Relaxed crystal structures

KCrP2S7 (C2), relaxed in r2SCAN:
{"group": "C2", "cell": {"a": 8.582, "b": 9.693, "c": 6.407, "beta": 97.06}, "sites": [["K", "2a", 0, 0, 0], ["Cr", "2b", 0, 0.3944, 0.5], ["P", "4c", 0.2026, 0.7401, 0.5776], ["S", "2b", 0, 0.8682, 0.5], ["S", "4c", 0.1472, 0.5661, 0.7238], ["S", "4c", 0.1632, 0.3659, 0.2217], ["S", "4c", 0.1793, 0.2242, 0.6753]]}

K2CrIr3As4 (C222), relaxed in r2SCAN:
{"group": "C222", "cell": {"a": 5.672, "b": 13.594, "c": 5.671}, "sites": [["Cr", "2a", 0, 0, 0], ["Ir", "2b", 0, 0.5, 0], ["Ir", "2c", 0.5, 0, 0.5], ["Ir", "2d", 0, 0, 0.5], ["K", "4k", 0.25, 0.25, 0.7462], ["As", "8l", 0.2536, 0.1039, 0.2534]]}

K2CrIr3P4 (C222), relaxed in r2SCAN:
{"group": "C222", "cell": {"a": 5.579, "b": 13.109, "c": 5.577}, "sites": [["Cr", "2a", 0, 0, 0], ["Ir", "2b", 0, 0.5, 0], ["Ir", "2c", 0.5, 0, 0.5], ["Ir", "2d", 0, 0, 0.5], ["K", "4k", 0.25, 0.25, 0.7449], ["P", "8l", 0.2487, 0.0951, 0.2486]]}

KCrIr3P4 (P2), relaxed in r2SCAN:
{"group": "P2", "cell": {"a": 5.55, "b": 5.536, "c": 7.269, "beta": 111.83}, "sites": [["Cr", "1a", 0, 0, 0], ["Ir", "1a", 0, 0.4993, 0], ["Ir", "1c", 0.5, -0.0028, 0], ["Ir", "1c", 0.5, 0.4976, 0], ["K", "1d", 0.5, 0.742, 0.5], ["P", "2e", 0.3428, 0.2491, 0.1868], ["P", "2e", 0.8389, 0.7467, 0.1865]]}

KCrIrAs2 (I-4m2), relaxed in r2SCAN:
{"group": "I-4m2", "cell": {"a": 4.028, "c": 13.419}, "sites": [["K", "2a", 0, 0, 0], ["Cr", "2c", 0, 0.5, 0.25], ["Ir", "2d", 0, 0.5, 0.75], ["As", "4e", 0, 0, 0.3541]]}
